Relaxed structures: Fm-3m Pd(110) on Pmn21 Ag3AsS4(010)

10 cells of Pd(110) on 2 of Ag3AsS4(010), with [001] along [100]; the film is strained by −0.9% and −4.8% in the plane and +3.5% along its normal. The learned potential PET-MAD placed the film on the substrate, for up to three pairs of terminations. DFT then relaxed up to 6 Å on each side of the interface, with the rest of the substrate held and the rest of the film rigid, and the same atoms of each slab alone.

The interface (Ag48As16Pd90S64), relaxed in r2SCAN+rVV10:
218
Lattice="0 7.7247 0 -13.1156 0 0 0 0 51.84" pbc="T T F"
S -7.006 2.111 6.603
S -0.448 2.111 6.603
S -7.008 5.625 6.614
S -0.451 5.625 6.614
Ag -9.213 1.764 7.566
Ag -2.655 1.764 7.566
Ag -9.219 5.954 7.573
Ag -2.661 5.954 7.573
As -12.898 3.866 7.731
S -10.706 3.859 7.67
As -6.34 3.866 7.731
S -4.148 3.859 7.67
Ag -6.728 0.009 8.023
Ag -0.17 0.009 8.023
S -10.635 0.001 8.542
S -4.078 0.001 8.542
S -7.22 3.863 9.77
S -0.662 3.863 9.77
Ag -9.827 3.86 10.077
Ag -3.269 3.86 10.077
As -9.646 0 10.506
As -3.088 0 10.506
S -7.457 7.723 10.472
S -0.9 7.723 10.472
Ag -12.779 2.116 11.269
Ag -6.221 2.116 11.269
Ag -12.779 5.609 11.269
Ag -6.221 5.609 11.269
S -10.326 1.781 11.575
S -3.768 1.781 11.575
S -10.326 5.944 11.575
S -3.768 5.944 11.575
S -7.047 2.081 13.702
S -0.49 2.081 13.702
S -7.047 5.644 13.702
S -0.49 5.644 13.702
Ag -9.5 1.747 14.008
Ag -2.942 1.747 14.008
Ag -9.5 5.978 14.008
Ag -2.942 5.978 14.008
As -12.928 3.862 14.805
S -10.744 3.862 14.81
As -6.37 3.862 14.805
S -4.186 3.862 14.81
Ag -6.582 0 15.065
Ag -0.025 0 15.065
S -10.563 0 15.447
S -4.005 0 15.447
S -7.284 3.862 16.796
S -0.726 3.862 16.796
Ag -9.861 3.862 17.179
Ag -3.303 3.862 17.179
As -9.649 0 17.439
S -7.465 0 17.434
As -3.091 0 17.439
S -0.907 0 17.434
Ag -12.779 2.116 18.235
Ag -6.221 2.116 18.235
Ag -12.779 5.609 18.235
Ag -6.221 5.609 18.235
S -10.326 1.781 18.541
S -3.768 1.781 18.541
S -10.326 5.944 18.541
S -3.768 5.944 18.541
S -7.047 2.081 20.669
S -0.49 2.081 20.669
S -7.047 5.644 20.669
S -0.49 5.644 20.669
Ag -9.5 1.747 20.974
Ag -2.942 1.747 20.974
Ag -9.5 5.978 20.974
Ag -2.942 5.978 20.974
As -12.928 3.862 21.771
S -10.744 3.862 21.776
As -6.37 3.862 21.771
S -4.186 3.862 21.776
Ag -6.582 0 22.031
Ag -0.025 0 22.031
S -10.563 0 22.413
S -4.005 0 22.413
S -7.284 3.862 23.763
S -0.726 3.862 23.763
Ag -9.861 3.862 24.145
Ag -3.303 3.862 24.145
As -9.649 0 24.405
S -7.465 0 24.4
As -3.091 0 24.405
S -0.907 0 24.4
Ag -12.779 2.116 25.202
Ag -6.221 2.116 25.202
Ag -12.779 5.609 25.202
Ag -6.221 5.609 25.202
S -10.326 1.781 25.508
S -3.768 1.781 25.508
S -10.326 5.944 25.508
S -3.768 5.944 25.508
S -7.047 2.081 27.635
S -0.49 2.081 27.635
S -7.047 5.644 27.635
S -0.49 5.644 27.635
Ag -9.524 1.671 27.916
Ag -3.019 2.453 27.929
Ag -2.957 5.4 27.855
Ag -9.563 6.298 27.969
S -3.675 0.037 28.579
Ag -6.207 0.008 28.745
As -12.89 3.851 28.725
Ag -12.526 7.717 28.67
S -10.71 3.97 28.882
As -6.749 3.868 28.975
S -4.463 4.072 29.3
S -10.249 0.196 29.9
S -0.854 3.666 30.647
As -3.229 7.617 30.689
Ag -9.816 2.564 30.836
S -1.01 7.507 30.755
Ag -3.513 2.568 30.979
As -8.996 6.606 31.344
S -6.875 7.404 31.286
S -7.907 3.705 31.995
Ag -0.255 1.691 32.183
Ag -5.71 5.326 32.214
Ag -0.427 5.541 32.24
Ag -6.027 1.848 32.262
S -10.912 1.614 33.165
S -11.074 5.452 33.193
S -3.169 5.481 33.202
S -3.1 1.653 33.282
Pd -9.566 7.381 33.641
Pd -9.606 3.598 33.724
Pd -6.994 7.401 33.727
Pd -4.411 3.537 33.88
Pd -12.25 3.56 33.941
Pd -1.76 3.552 33.884
Pd -12.225 7.432 33.904
Pd -4.39 7.445 33.923
Pd -1.75 7.46 33.865
Pd -7.019 3.599 34.088
Pd -8.31 1.58 35.283
Pd -5.7 1.601 35.342
Pd -0.434 1.634 35.336
Pd -0.443 5.506 35.322
Pd -8.305 5.565 35.316
Pd -5.679 5.542 35.353
Pd -10.909 1.633 35.467
Pd -10.918 5.505 35.487
Pd -3.059 5.497 35.511
Pd -3.064 1.638 35.573
Pd -12.244 3.567 36.839
Pd -9.591 3.568 36.781
Pd -7 3.571 36.787
Pd -4.401 3.574 36.847
Pd -1.734 3.577 36.849
Pd -12.252 7.436 36.834
Pd -9.605 7.437 36.806
Pd -6.999 7.438 36.752
Pd -4.386 7.43 36.871
Pd -1.736 7.426 36.852
Pd -10.919 1.639 38.229
Pd -8.308 1.641 38.211
Pd -5.699 1.639 38.225
Pd -0.437 1.64 38.232
Pd -10.92 5.505 38.232
Pd -8.31 5.504 38.215
Pd -5.701 5.503 38.227
Pd -0.434 5.502 38.231
Pd -3.068 1.644 38.282
Pd -3.069 5.499 38.26
Pd -12.245 3.571 39.663
Pd -9.622 3.571 39.663
Pd -6.999 3.571 39.663
Pd -4.376 3.571 39.663
Pd -1.753 3.571 39.663
Pd -12.245 7.434 39.663
Pd -9.622 7.434 39.663
Pd -6.999 7.434 39.663
Pd -4.376 7.434 39.663
Pd -1.753 7.434 39.663
Pd -10.933 1.641 41.059
Pd -8.309 1.641 41.059
Pd -5.686 1.641 41.059
Pd -3.063 1.641 41.059
Pd -0.44 1.641 41.059
Pd -10.933 5.504 41.059
Pd -8.309 5.504 41.059
Pd -5.686 5.504 41.059
Pd -3.063 5.504 41.059
Pd -0.44 5.504 41.059
Pd -12.239 3.573 42.48
Pd -9.616 3.573 42.48
Pd -6.993 3.573 42.48
Pd -4.37 3.573 42.48
Pd -1.746 3.573 42.48
Pd -12.239 7.436 42.48
Pd -9.616 7.436 42.48
Pd -6.993 7.436 42.48
Pd -4.37 7.436 42.48
Pd -1.746 7.436 42.48
Pd -10.927 1.642 43.926
Pd -8.304 1.642 43.926
Pd -5.68 1.642 43.926
Pd -3.057 1.642 43.926
Pd -0.434 1.642 43.926
Pd -10.927 5.504 43.926
Pd -8.304 5.504 43.926
Pd -5.68 5.504 43.926
Pd -3.057 5.504 43.926
Pd -0.434 5.504 43.926
Pd -12.236 3.572 45.271
Pd -9.613 3.572 45.271
Pd -6.99 3.572 45.271
Pd -4.367 3.572 45.271
Pd -1.744 3.572 45.271
Pd -12.236 7.434 45.271
Pd -9.613 7.434 45.271
Pd -6.99 7.434 45.271
Pd -4.367 7.434 45.271
Pd -1.744 7.434 45.271

The strained slab of Fm-3m Pd(110) alone (Pd90), relaxed in r2SCAN+rVV10:
90
Lattice="0 7.7247 0 -13.1156 0 0 0 0 25.6" pbc="T T F"
Pd -12.247 3.571 7.188
Pd -9.624 3.571 7.188
Pd -7.001 3.571 7.188
Pd -4.378 3.571 7.188
Pd -1.755 3.571 7.188
Pd -12.247 7.433 7.188
Pd -9.624 7.433 7.188
Pd -7.001 7.433 7.188
Pd -4.378 7.433 7.188
Pd -1.755 7.433 7.188
Pd -10.938 1.64 8.524
Pd -8.315 1.64 8.524
Pd -5.692 1.64 8.524
Pd -3.068 1.64 8.524
Pd -0.445 1.64 8.524
Pd -10.938 5.502 8.524
Pd -8.315 5.502 8.524
Pd -5.692 5.502 8.524
Pd -3.068 5.502 8.524
Pd -0.445 5.502 8.524
Pd -12.251 3.571 9.965
Pd -9.628 3.571 9.965
Pd -7.005 3.571 9.965
Pd -4.382 3.571 9.965
Pd -1.759 3.571 9.965
Pd -12.251 7.433 9.965
Pd -9.628 7.433 9.965
Pd -7.005 7.433 9.965
Pd -4.382 7.433 9.965
Pd -1.759 7.433 9.965
Pd -10.941 1.64 11.385
Pd -8.318 1.64 11.385
Pd -5.695 1.64 11.385
Pd -3.072 1.64 11.385
Pd -0.449 1.64 11.385
Pd -10.941 5.502 11.385
Pd -8.318 5.502 11.385
Pd -5.695 5.502 11.385
Pd -3.072 5.502 11.385
Pd -0.449 5.502 11.385
Pd -12.253 3.57 12.804
Pd -9.63 3.57 12.804
Pd -7.007 3.57 12.804
Pd -4.384 3.57 12.804
Pd -1.761 3.57 12.804
Pd -12.253 7.433 12.804
Pd -9.63 7.433 12.804
Pd -7.007 7.433 12.804
Pd -4.384 7.433 12.804
Pd -1.761 7.433 12.804
Pd -10.941 1.64 14.2
Pd -8.318 1.64 14.2
Pd -5.695 1.64 14.2
Pd -3.071 1.64 14.2
Pd -0.448 1.64 14.2
Pd -10.941 5.503 14.2
Pd -8.318 5.503 14.2
Pd -5.695 5.503 14.2
Pd -3.071 5.503 14.2
Pd -0.448 5.503 14.2
Pd -12.247 3.572 15.62
Pd -9.624 3.572 15.62
Pd -7.001 3.572 15.62
Pd -4.378 3.572 15.62
Pd -1.755 3.572 15.62
Pd -12.247 7.435 15.62
Pd -9.624 7.435 15.62
Pd -7.001 7.435 15.62
Pd -4.378 7.435 15.62
Pd -1.755 7.435 15.62
Pd -10.935 1.641 17.067
Pd -8.312 1.641 17.067
Pd -5.689 1.641 17.067
Pd -3.066 1.641 17.067
Pd -0.442 1.641 17.067
Pd -10.935 5.503 17.067
Pd -8.312 5.503 17.067
Pd -5.689 5.503 17.067
Pd -3.066 5.503 17.067
Pd -0.442 5.503 17.067
Pd -12.245 3.571 18.412
Pd -9.621 3.571 18.412
Pd -6.998 3.571 18.412
Pd -4.375 3.571 18.412
Pd -1.752 3.571 18.412
Pd -12.245 7.434 18.412
Pd -9.621 7.434 18.412
Pd -6.998 7.434 18.412
Pd -4.375 7.434 18.412
Pd -1.752 7.434 18.412
